Relaxed structures: SnS on GeBi2Te4

In the stack, the two sheets are strained by up to about 3% to share a cell.

The stack (Bi26Ge13S24Sn24Te52), relaxed in r2SCAN+rVV10:
139
Lattice="15.4249 0 0 -7.4098 13.5286 0 0 0 31.3454" pbc="T T F"
Te 11.304 1.009 6.983
Te 7.175 2.051 6.984
Te 3.046 3.093 6.984
Te -1.085 4.132 6.984
Te 10.21 5.174 6.985
Te 6.083 6.214 6.983
Te 1.953 7.254 6.984
Te -2.177 8.295 6.984
Te 9.119 9.338 6.982
Te 4.99 10.377 6.981
Te 0.86 11.415 6.983
Te -3.269 12.458 6.983
Te 8.025 13.5 6.983
Bi 2.389 0.685 8.733
Bi 13.687 1.727 8.73
Bi 9.556 2.769 8.731
Bi 5.426 3.81 8.732
Bi 1.3 4.85 8.731
Bi -2.831 5.891 8.731
Bi 8.464 6.934 8.735
Bi 4.336 7.971 8.734
Bi 0.205 9.012 8.73
Bi -3.927 10.053 8.733
Bi 7.369 11.091 8.734
Bi 3.24 12.133 8.728
Bi -0.893 13.174 8.731
Te 8.912 0.343 10.846
Te 4.782 1.384 10.843
Te 0.648 2.424 10.847
Te 11.944 3.465 10.848
Te 7.816 4.507 10.843
Te 3.682 5.548 10.841
Te -0.447 6.584 10.846
Te 10.847 7.628 10.843
Te 6.72 8.676 10.842
Te 2.592 9.707 10.845
Te -1.539 10.746 10.843
Te -5.667 11.794 10.843
Te 5.629 12.832 10.849
Ge 0.001 0.002 12.488
Ge 11.284 1.051 12.49
Ge 7.166 2.082 12.499
Ge 3.048 3.122 12.504
Ge -1.086 4.173 12.498
Ge 10.199 5.208 12.497
Ge 6.069 6.235 12.508
Ge 1.946 7.291 12.506
Ge -2.178 8.325 12.512
Ge 9.104 9.352 12.501
Ge 4.965 10.406 12.492
Ge 0.841 11.449 12.51
Ge -3.276 12.478 12.504
Te 5.43 3.838 14.145
Te -0.889 13.177 14.147
Te 2.397 0.701 14.153
Te 13.683 1.741 14.165
Te 9.557 2.782 14.161
Te 1.297 4.864 14.163
Te -2.838 5.902 14.171
Te 8.458 6.955 14.157
Te 4.325 7.981 14.162
Te 0.186 9.018 14.158
Te -3.93 10.06 14.158
Te 7.365 11.098 14.164
Te 3.223 12.14 14.152
Bi 4.783 1.393 16.249
Bi 0.64 2.435 16.244
Bi 5.603 12.83 16.244
Bi 8.904 0.345 16.276
Bi 11.939 3.472 16.276
Bi 7.821 4.523 16.272
Bi 3.691 5.569 16.279
Bi -0.448 6.603 16.289
Bi 10.847 7.645 16.286
Bi 6.715 8.687 16.285
Bi 2.578 9.722 16.284
Bi -1.543 10.762 16.287
Bi -5.68 11.798 16.253
Te 15.394 0.023 17.994
Te 11.278 1.057 18.03
Te 7.168 2.128 18.022
Te 3.05 3.135 18.005
Te -1.092 4.181 18.034
Te 10.191 5.234 18.042
Te 6.074 6.266 18.046
Te 9.089 9.413 18.044
Te 4.939 10.439 18.037
Te -3.288 12.552 18.023
Te 1.936 7.316 18.054
Te -2.201 8.358 18.056
Te 0.831 11.478 18.052
Sn 6.293 1.168 21.408
Sn 12.132 2.328 21.404
Sn 2.48 3.45 21.444
Sn 8.322 4.555 21.37
Sn -1.301 5.699 21.4
Sn 4.509 6.819 21.379
Sn 10.341 7.925 21.392
Sn 0.713 9.065 21.373
Sn 6.541 10.199 21.403
Sn -3.101 11.303 21.432
Sn 2.725 12.458 21.377
Sn 0.507 0.066 21.477
S 3.039 0.849 21.765
S 8.822 1.972 21.764
S -0.777 3.106 21.793
S 5.018 4.228 21.754
S 10.836 5.349 21.806
S 1.215 6.479 21.793
S 7.03 7.611 21.769
S -2.58 8.722 21.819
S 3.224 9.867 21.765
S 9.055 10.995 21.778
S -0.583 12.109 21.772
S 5.238 13.26 21.764
S 11.726 2.541 23.95
S 7.924 4.795 23.913
S 4.118 7.052 23.931
S 9.927 8.177 23.925
S 0.312 9.306 23.92
S 6.121 10.435 23.941
S 2.314 12.688 23.918
S 0.114 0.288 24.019
S 5.928 1.419 23.955
S 2.12 3.671 24.001
S -1.693 5.922 23.95
S -3.488 11.565 23.969
Sn 3.413 0.624 24.318
Sn 9.214 1.744 24.312
Sn -0.398 2.883 24.344
Sn 5.414 4.004 24.308
Sn 11.225 5.128 24.344
Sn 1.613 6.257 24.34
Sn 7.421 7.375 24.315
Sn 3.616 9.631 24.318
Sn 9.425 10.76 24.324
Sn -0.189 11.887 24.317
Sn 5.609 13.021 24.321
Sn -2.186 8.504 24.351
